Relaxed structures from a DFT study of the asymmetric 43.2° grain boundary (5 -8 4)/(-10 -2 1) (Σ35) in L12 Al3Lu

They can include metastable forms and reference structures, such as a clean host or a free molecule. Learned potentials proposed many of the starting structures, and made any amorphous part.

A form of the boundary (240 Al and 80 Lu atoms), relaxed in r2SCAN:
320
Lattice="9.3019 0 -0.0038 0 19.0631 0.0074 3.4153 4.8672 33.3552" pbc="T T T"
Lu 0 0 0
Al 4.651 9.532 0
Al 1.859 2.265 0.199
Al 6.513 11.801 0.197
Lu 3.721 4.531 0.392
Al 8.378 14.085 0.408
Al 5.579 6.796 0.629
Al 0.929 16.349 0.612
Lu 7.436 9.07 0.827
Al 2.796 18.618 0.81
Al 4.652 1.809 1.018
Al 9.3 11.348 0.986
Al 6.505 4.081 1.235
Lu 1.872 13.627 1.201
Al 8.353 6.34 1.425
Al 3.728 15.901 1.419
Al 0.933 8.629 1.612
Lu 5.584 18.155 1.655
Al 7.447 1.353 1.848
Al 2.802 10.897 1.821
Lu 9.295 3.631 2.043
Al 4.656 13.152 2.036
Al 1.866 5.895 2.225
Al 6.528 15.444 2.252
Lu 3.721 8.173 2.44
Al 8.378 17.701 2.455
Al 0.919 0.911 2.658
Al 5.579 10.437 2.655
Al 2.795 3.181 2.843
Lu 7.447 12.705 2.828
Al 4.651 5.443 3.069
Al 9.316 14.98 3.062
Al 6.491 7.693 3.27
Lu 1.877 17.278 3.26
Al 8.378 9.974 3.447
Al 3.725 19.526 3.463
Al 0.922 12.187 3.564
Lu 5.575 2.711 3.677
Al 2.859 14.573 3.825
Al 7.409 4.997 3.881
Lu 9.282 7.25 4.023
Al 1.844 9.513 4.23
Al 4.673 16.796 4.151
Al 6.538 19.066 4.325
Al 8.37 2.293 4.503
Lu 3.717 11.779 4.498
Al 0.922 4.549 4.686
Al 5.605 14.092 4.661
Al 2.776 6.8 4.83
Lu 7.465 16.356 4.934
Al 4.65 9.075 5.111
Al 9.321 18.62 5.158
Lu 1.88 1.84 5.276
Al 6.548 11.255 5.261
Al 8.301 13.607 5.497
Al 3.786 4.077 5.57
Al 0.935 15.921 5.658
Lu 5.508 6.41 5.814
Al 7.423 8.609 5.907
Al 1.667 13.332 5.862
Al 2.889 18.162 5.965
Al 4.651 1.295 6.123
Lu 9.339 10.902 6.092
Al 6.586 3.731 6.333
Al 8.344 5.897 6.49
Al 0.882 8.156 6.615
Lu 3.722 15.318 6.665
Al 5.641 17.677 6.816
Al 5.014 12.698 6.927
Al 2.737 10.058 6.982
Lu 7.458 20.053 6.986
Al 9.259 3.288 7.107
Lu 1.942 5.513 7.276
Al 6.631 14.892 7.415
Al 0.966 19.46 7.678
Al 2.813 2.743 7.914
Lu 5.495 9.862 7.866
Al 7.43 12.193 7.919
Al 2.703 12.649 8.078
Lu 9.486 14.378 8.124
Al 1.647 16.887 8.053
Al 5.443 2.469 8.405
Al 4.585 4.982 8.424
Al 8.313 9.116 8.457
Al 6.63 6.821 8.637
Al 3.762 7.659 8.902
Lu 3.945 19.067 8.865
Al 8.959 5.208 9.022
Al 9.794 11.27 9.004
Lu 8.042 17.478 8.992
Al 0.993 7.533 9.175
Al 5.217 16.312 9.251
Al 2.902 15.169 9.607
Al 2.93 10.524 9.787
Lu 5.131 13.119 9.774
Lu 9.948 2.227 9.988
Al 7.055 20.122 10
Al 1.408 18.411 10.07
Al 7.07 10.672 10.245
Al 3.655 2.827 10.434
Al 8.289 12.962 10.427
Lu 6.507 4.002 10.538
Al 1.713 13.127 10.548
Lu 2.525 5.589 10.797
Al 7.127 15.247 10.887
Al 9.873 15.867 10.897
Al 5.322 6.528 11.165
Lu 8.166 7.514 11.25
Al 3.498 17.148 11.314
Al 9.14 4.623 11.443
Al 6.206 17.95 11.441
Al 1.792 8.326 11.634
Lu 4.647 9.295 11.69
Al 8.879 18.868 11.751
Al 2.693 19.773 11.928
Lu 9.973 10.996 12.111
Al 5.38 20.59 12.145
Al 8.105 2.368 12.388
Al 3.589 11.946 12.367
Al 1.807 3.301 12.592
Al 7.293 10.005 12.647
Lu 6.437 12.834 12.665
Al 4.495 4.291 12.752
Lu 2.666 14.727 12.849
Al 9.201 13.789 12.874
Al 7.183 5.241 13.086
Al 5.445 15.596 13.192
Al 10.141 6.177 13.281
Al 3.55 6.994 13.37
Lu 8.199 16.53 13.366
Al 1.676 17.449 13.508
Al 6.288 7.793 13.646
Al 9.26 8.729 13.846
Lu 4.476 18.312 13.83
Al 2.656 9.711 13.983
Al 7.232 19.237 14.054
Lu 10.048 20.145 14.193
Al 5.32 10.633 14.297
Al 3.558 21.037 14.447
Al 8.294 11.586 14.527
Al 1.739 12.424 14.578
Lu 6.327 2.91 14.661
Al 9.143 3.821 14.816
Al 4.485 13.353 14.806
Al 7.297 14.261 15.041
Lu 2.654 4.705 15.056
Al 10.101 15.165 15.191
Al 5.408 5.61 15.326
Al 3.551 16.044 15.404
Lu 8.215 6.527 15.504
Al 6.345 16.942 15.621
Al 1.714 7.42 15.72
Al 9.139 17.882 15.826
Lu 4.467 8.331 15.897
Al 2.611 18.785 16.038
Al 7.283 9.253 16.063
Lu 10.096 10.148 16.295
Al 5.403 19.692 16.259
Al 3.546 11.061 16.475
Al 8.222 20.608 16.456
Al 11.003 2.44 16.674
Lu 6.352 11.972 16.677
Al 4.482 3.335 16.899
Al 9.158 12.882 16.88
Al 7.301 4.251 17.096
Lu 2.608 13.796 17.06
Al 10.093 5.158 17.317
Al 5.421 14.69 17.292
Al 3.564 6.062 17.529
Lu 8.236 15.612 17.458
Al 10.99 16.523 17.635
Al 6.359 7.001 17.733
Lu 4.489 17.417 17.851
Al 9.152 7.899 17.951
Al 7.295 18.334 18.029
Al 2.603 8.778 18.164
Al 5.406 9.682 18.314
Lu 10.05 19.239 18.299
Al 8.219 10.59 18.549
Al 3.561 20.122 18.539
Lu 6.376 21.033 18.694
Al 10.965 11.519 18.777
Al 4.409 12.357 18.828
Al 9.146 2.906 18.907
Al 7.384 13.31 19.058
Lu 2.656 3.798 19.162
Al 5.471 4.706 19.301
Al 10.047 14.233 19.371
Lu 8.227 5.631 19.525
Al 3.443 15.214 19.508
Al 6.416 16.15 19.709
Al 11.027 6.494 19.847
Lu 4.505 7.413 19.989
Al 9.154 16.949 19.985
Al 2.562 17.766 20.074
Al 7.259 8.347 20.163
Al 5.52 18.703 20.269
Lu 10.037 9.216 20.506
Al 3.503 10.154 20.481
Al 8.208 19.652 20.603
Lu 6.266 11.109 20.689
Al 5.41 13.938 20.708
Al 10.896 20.642 20.763
Al 9.114 11.997 20.988
Al 4.599 21.575 20.967
Al 7.324 3.353 21.21
Lu 2.731 12.947 21.244
Al 10.01 4.17 21.427
Al 3.825 5.075 21.604
Lu 8.056 14.648 21.665
Al 10.911 15.617 21.721
Al 6.498 5.993 21.914
Al 3.564 19.32 21.912
Al 9.206 6.795 22.04
Lu 4.537 16.429 22.105
Al 7.381 17.415 22.19
Al 2.83 8.076 22.458
Al 5.577 8.697 22.468
Lu 10.178 18.354 22.558
Al 10.99 10.816 22.806
Lu 6.197 19.941 22.817
Al 4.415 10.981 22.928
Al 9.049 21.117 22.921
Al 5.633 13.271 23.109
Al 11.296 5.533 23.285
Al 5.649 3.821 23.355
Lu 2.756 21.716 23.366
Lu 7.572 10.824 23.581
Al 9.773 13.42 23.567
Al 9.802 8.775 23.747
Al 7.486 7.631 24.104
Al 11.711 16.411 24.18
Al 3.744 18.735 24.332
Lu 4.662 6.465 24.363
Al 2.91 12.673 24.351
Lu 8.758 4.876 24.49
Al 8.942 16.284 24.452
Al 6.073 17.122 24.718
Al 4.39 14.827 24.897
Al 8.119 18.961 24.931
Al 7.261 21.474 24.95
Lu 3.218 9.565 25.23
Al 11.056 7.056 25.302
Al 10.001 11.294 25.276
Al 5.273 11.75 25.436
Al 9.891 21.2 25.441
Lu 7.209 14.081 25.489
Al 11.737 4.484 25.677
Al 6.072 9.051 25.939
Lu 10.762 18.43 26.079
Al 3.444 20.655 26.248
Lu 5.245 3.89 26.368
Al 7.689 11.245 26.428
Al 9.966 13.886 26.373
Al 7.063 6.266 26.539
Lu 8.982 8.625 26.689
Al 11.821 15.787 26.739
Al 4.36 18.046 26.865
Al 6.117 20.213 27.022
Al 8.052 22.648 27.232
Lu 3.364 13.041 27.263
Al 9.815 5.781 27.389
Al 5.281 15.335 27.447
Al 11.036 10.611 27.493
Lu 7.196 17.534 27.541
Al 11.768 8.023 27.697
Al 8.918 19.867 27.785
Al 4.403 10.336 27.858
Al 6.156 12.688 28.093
Lu 10.824 22.103 28.079
Al 3.383 5.323 28.196
Al 8.054 14.868 28.244
Lu 5.239 7.587 28.421
Al 9.928 17.143 28.525
Al 7.099 9.851 28.694
Al 11.782 19.394 28.669
Lu 8.987 12.164 28.857
Al 4.334 21.65 28.852
Al 6.165 4.877 29.03
Al 10.859 14.431 29.125
Al 8.031 7.148 29.204
Lu 3.421 16.693 29.332
Al 9.844 9.371 29.53
Al 5.295 18.946 29.474
Lu 7.128 21.232 29.678
Al 11.781 11.757 29.791
Al 8.979 4.418 29.892
Al 4.326 13.969 29.908
Lu 10.826 6.665 30.094
Al 6.213 16.25 30.085
Al 3.387 8.963 30.292
Al 8.052 18.5 30.285
Lu 5.256 11.239 30.527
Al 9.909 20.762 30.512
Al 7.125 13.506 30.7
Al 11.785 23.033 30.697
Al 4.326 6.242 30.9
Lu 8.983 15.77 30.915
Al 6.176 8.499 31.103
Al 10.837 18.048 31.13
Al 8.047 10.791 31.318
Lu 3.408 20.312 31.311
Al 9.902 13.046 31.534
Al 5.256 22.59 31.507
Lu 7.12 5.788 31.699
Al 11.771 15.314 31.743
Al 8.975 8.042 31.936
Al 4.35 17.603 31.93
Al 6.199 19.862 32.12
Lu 10.832 10.316 32.154
Al 8.051 22.134 32.337
Al 3.404 12.596 32.368
Al 9.907 5.325 32.545
Lu 5.268 14.873 32.528
Al 11.775 7.595 32.743
Al 7.124 17.147 32.726
Al 4.326 9.858 32.946
Lu 8.982 19.413 32.963
Al 6.191 12.142 33.158
Al 10.845 21.678 33.156

A form of the boundary (243 Al and 81 Lu atoms), relaxed in r2SCAN:
324
Lattice="9.3019 0 -0.0016 0 19.0631 0.0166 -1.3022 -8.5397 33.6672" pbc="T T T"
Al 0 0 0
Lu 6.525 11.803 0.164
Al 1.845 2.248 0.251
Al 8.397 14.075 0.348
Al 3.709 4.535 0.459
Al 5.574 6.804 0.632
Lu 0.952 16.351 0.552
Al 7.434 9.072 0.806
Al 2.806 18.6 0.823
Al 0.02 11.345 0.987
Lu 4.641 1.816 1.073
Al 1.896 13.63 1.199
Al 6.498 4.075 1.275
Lu 8.357 6.346 1.447
Al 3.724 15.887 1.378
Al 0.926 8.624 1.631
Al 5.588 18.171 1.625
Lu 2.801 10.896 1.823
Al 7.412 1.338 1.908
Al 4.651 13.168 1.977
Al -0.037 3.621 2.09
Lu 6.541 15.424 2.122
Al 1.839 5.92 2.283
Al 8.374 17.737 2.399
Al 3.709 8.171 2.45
Al 5.591 10.459 2.607
Lu 0.925 0.919 2.69
Al 7.483 12.7 2.784
Al 2.777 3.157 2.926
Al 0.058 14.955 2.968
Lu 4.619 5.431 3.075
Al 6.504 7.723 3.237
Al 1.878 17.263 3.25
Lu 8.387 9.987 3.419
Al 3.703 0.453 3.536
Al 0.966 12.261 3.651
Al 5.558 2.706 3.793
Al 7.399 4.968 3.909
Lu 2.829 14.542 3.932
Al 4.616 16.83 3.871
Al -0.001 7.288 4.087
Al 1.877 9.526 4.277
Lu 6.448 -0.062 4.473
Al 8.311 2.292 4.531
Al 3.757 11.814 4.469
Al 5.64 13.96 4.477
Al 7.58 16.338 4.624
Lu 0.903 4.565 4.696
Al 2.761 6.836 4.934
Al 0.036 -0.423 5.116
Lu 4.678 9.11 5.053
Al 6.54 11.388 5.211
Al 1.832 1.796 5.446
Lu 8.383 13.678 5.432
Al 3.653 4.054 5.568
Al 5.532 6.364 5.619
Al 0.863 15.959 5.567
Al 7.427 8.683 5.861
Lu 2.868 -1.008 6.042
Al 0.103 10.896 6.027
Al 4.514 1.463 6.279
Al 1.847 12.951 6.341
Al 5.524 15.972 6.336
Al 8.332 5.954 6.471
Lu 6.452 3.697 6.562
Lu 0.834 8.253 6.841
Al 2.872 10.48 6.892
Al 7.577 1.033 6.966
Al 0.033 3.246 7.005
Al 2.976 15.186 6.978
Lu 4.774 12.871 7.112
Lu 8.189 17.14 7.302
Al 1.715 5.559 7.418
Al 3.629 7.852 7.481
Al 5.565 -0.618 7.583
Al 5.627 10.126 7.713
Al 7.72 12.04 7.654
Al 0.793 0.456 7.916
Al 4.321 5.274 7.873
Lu 6.384 7.222 8.131
Al 0.341 14.462 8.098
Lu 2.66 2.864 8.329
Al 6.979 14.664 8.27
Al 1.525 16.867 8.531
Al 4.257 16.53 8.728
Al 3.231 0.027 9.029
Al 5.493 1.706 9.089
Al 7.901 9.556 9.06
Lu 1.081 11.108 9.129
Al -0.227 6.775 9.229
Al 8.531 2.457 9.278
Al 7.694 -0.019 9.456
Al 3.983 11.445 9.712
Al 7.365 4.905 9.927
Al 4.832 8.767 9.887
Lu 2.704 6.695 10.039
Al 4.846 4.133 10.123
Lu 6.666 12.465 10.11
Lu 2.913 14.306 10.079
Al 0.791 4.405 10.192
Al 0.118 13.407 10.498
Lu 8.646 16.233 10.595
Al 5.785 15.191 10.659
Al 6.929 7.588 10.935
Al 2.268 -1.95 11.038
Lu 5.144 -0.991 11.022
Al 0.331 8.614 11.037
Lu 1.14 0.842 11.256
Al 2.907 9.503 11.358
Al 3.988 1.7 11.546
Al 5.822 10.329 11.714
Al 8.617 11.098 11.74
Lu 6.855 2.496 11.778
Al 7.79 -0.32 11.939
Al 2.106 12.088 11.914
Al 4.818 13.013 12.176
Lu 2.984 4.356 12.348
Al 7.653 13.943 12.439
Al 0.274 3.345 12.519
Al 5.865 5.268 12.455
Al 1.212 14.853 12.549
Lu 8.757 6.128 12.593
Al 3.959 15.74 12.725
Al 6.753 -2.532 12.97
Al 2.147 7.083 13.073
Lu 4.896 7.983 13.084
Al 0.435 -1.558 13.155
Al 3.1 -0.558 13.28
Al 7.716 8.866 13.39
Al 5.793 0.348 13.586
Lu 1.171 9.834 13.631
Al 8.703 1.217 13.849
Al 3.972 10.716 13.808
Al 2.185 2.045 13.934
Lu 6.779 11.637 14.03
Al 4.944 3.013 14.108
Al 0.262 12.553 14.176
Al 7.67 3.938 14.357
Lu 3.041 13.45 14.406
Al 1.208 4.851 14.628
Al 5.827 14.353 14.639
Al 4.017 5.731 14.777
Lu 8.655 15.271 14.823
Al 2.156 -2.887 15.009
Al 6.797 6.632 14.953
Lu 4.929 -1.966 15.2
Al 0.255 7.518 15.18
Al 7.73 -1.056 15.368
Al 3.075 8.438 15.397
Lu 1.245 -0.17 15.627
Al 5.841 9.332 15.601
Al 4.008 0.747 15.835
Al 8.636 10.26 15.843
Lu 6.779 1.666 16.036
Al 2.119 11.178 16.035
Al 0.29 2.567 16.226
Al 4.903 12.084 16.24
Lu 3.08 3.465 16.411
Al 7.718 12.988 16.443
Al 5.854 4.381 16.625
Al 1.204 13.891 16.636
Al 3.997 -4.255 16.837
Lu 8.648 5.276 16.836
Al 6.79 -3.339 17.038
Al 2.14 6.172 17.049
Al 0.276 -2.435 17.232
Lu 4.914 7.088 17.263
Al 3.091 -1.532 17.435
Al 7.704 7.986 17.449
Al 5.875 -0.625 17.639
Lu 1.215 8.887 17.638
Al -0.642 0.293 17.832
Al 3.986 9.806 17.839
Lu 6.749 10.723 18.047
Al 2.153 1.221 18.074
Al 4.919 2.115 18.277
Al 0.264 11.609 18.306
Al 7.739 3.034 18.495
Lu 3.065 12.519 18.474
Al 1.197 3.921 18.721
Al 5.838 13.44 18.665
Lu -0.661 -4.718 18.852
Al 3.977 4.822 18.898
Al 2.167 -3.8 19.035
Al 6.786 5.702 19.046
Lu 4.953 -2.897 19.268
Al 0.324 6.615 19.317
Al 7.732 -2 19.498
Lu 1.215 -1.084 19.644
Al 3.05 7.54 19.567
Al 5.809 8.508 19.741
Al -0.709 9.336 19.825
Al 4.022 -0.163 19.867
Lu 6.823 0.719 20.043
Al 2.201 10.204 20.089
Al 0.278 1.687 20.285
Al 4.894 11.111 20.394
Al 7.559 12.111 20.519
Lu 3.098 2.57 20.59
Al 5.847 3.47 20.602
Al 1.241 13.085 20.705
Al 4.035 -5.187 20.95
Al 6.782 -4.3 21.126
Lu -0.763 4.425 21.082
Al 0.341 -3.39 21.236
Al 2.129 5.285 21.219
Al 7.72 7.208 21.156
Lu 5.01 6.196 21.326
Al 3.176 -2.46 21.498
Al 0.204 10.873 21.735
Al 5.888 -1.535 21.76
Al -0.623 -0.545 21.935
Lu 1.139 8.056 21.897
Al 2.172 0.223 21.961
Al 4.006 8.853 22.129
Al 5.087 1.05 22.316
Lu 6.854 9.711 22.418
Al 7.663 1.939 22.638
Al 5.726 12.503 22.636
Al 1.065 2.965 22.74
Lu 2.85 11.543 22.652
Al 2.209 -4.639 23.016
Lu -0.652 -5.681 23.08
Al 7.876 -2.854 23.176
Al 7.203 6.148 23.483
Lu 5.081 -3.753 23.595
Lu 1.328 -1.912 23.565
Lu 5.29 3.858 23.636
Al 3.148 6.42 23.551
Al 0.629 5.648 23.748
Al 3.162 1.786 23.787
Al 4.011 -0.893 23.963
Al 0.3 10.572 24.219
Al 8.221 3.777 24.446
Al -0.537 8.096 24.396
Lu 6.913 -0.555 24.546
Al 0.093 0.997 24.615
Al 2.501 8.846 24.586
Al 4.763 10.526 24.646
Al 3.737 -5.977 24.946
Al 6.469 -6.314 25.144
Lu 5.334 7.689 25.346
Al 1.015 -4.111 25.404
Lu 1.61 3.33 25.543
Al 7.653 -3.91 25.577
Al 3.673 5.279 25.801
Al 7.201 10.097 25.759
Al 0.274 -1.487 26.02
Al 2.367 0.426 25.962
Al 2.429 11.171 26.091
Al 4.365 2.701 26.193
Al 6.279 4.994 26.256
Lu -0.195 -6.587 26.372
Lu 3.22 -2.318 26.563
Al 5.018 -4.633 26.697
Al 7.961 7.306 26.669
Al 0.417 9.52 26.709
Al 5.122 0.073 26.783
Lu 7.161 2.3 26.833
Lu 1.542 6.855 27.112
Al -0.338 4.598 27.204
Al 2.47 -5.419 27.338
Al 6.147 -2.398 27.334
Al 3.48 9.089 27.395
Al 7.891 -0.343 27.647
Lu 5.126 11.561 27.632
Al 0.567 1.87 27.813
Al 7.131 -5.406 28.108
Al 2.462 4.189 28.055
Al 4.341 6.499 28.107
Lu -0.389 -3.125 28.242
Al 6.162 8.757 28.228
Al 1.454 -0.836 28.464
Lu 3.316 1.443 28.621
Al 7.958 10.976 28.559
Al 5.234 3.716 28.74
Al 0.414 -5.786 29.05
Lu 7.091 5.988 28.979
Al -0.317 8.261 29.143
Al 2.354 -3.407 29.198
Al 4.237 -1.261 29.206
Lu 1.546 10.615 29.201
Al 6.117 1.027 29.398
Al 7.995 3.264 29.587
Lu 5.165 -3.989 29.742
Al 3.378 -6.277 29.803
Al 0.595 5.585 29.765
Al 2.436 7.847 29.881
Al 7.028 -1.708 30.023
Al 4.291 10.1 30.138
Lu -0.392 0.565 30.255
Al 6.116 -6.71 30.425
Al 1.49 2.83 30.437
Lu 3.376 5.122 30.6
Al 7.936 -4.402 30.707
Al 5.217 7.396 30.749
Al 0.511 -2.148 30.891
Lu 7.069 9.634 30.984
Al 2.403 0.094 31.067
Al 4.285 2.382 31.224
Al -0.38 -7.184 31.276
Al 6.155 4.633 31.392
Lu 1.453 -4.871 31.553
Al 8.031 6.931 31.584
Al 3.343 -2.615 31.697
Al 0.582 9.214 31.766
Lu 5.193 -0.344 31.851
Al 2.406 -7.618 32.05
Al 7.068 1.929 32.043
Lu -0.363 4.207 32.227
Al 4.27 -5.334 32.296
Al 1.496 6.478 32.4
Al 6.098 -3.078 32.475
Lu 3.353 8.737 32.602
Al 7.974 -0.792 32.688
Al 5.188 -8.048 32.851
Al 0.56 1.481 32.868
Al 2.42 3.749 33.043
Lu 7.043 -5.799 33.122
Al 4.285 6.017 33.216
Al -0.403 -3.522 33.326
Al 6.149 8.305 33.424
Lu 1.469 -1.251 33.51
Al 3.349 0.992 33.667
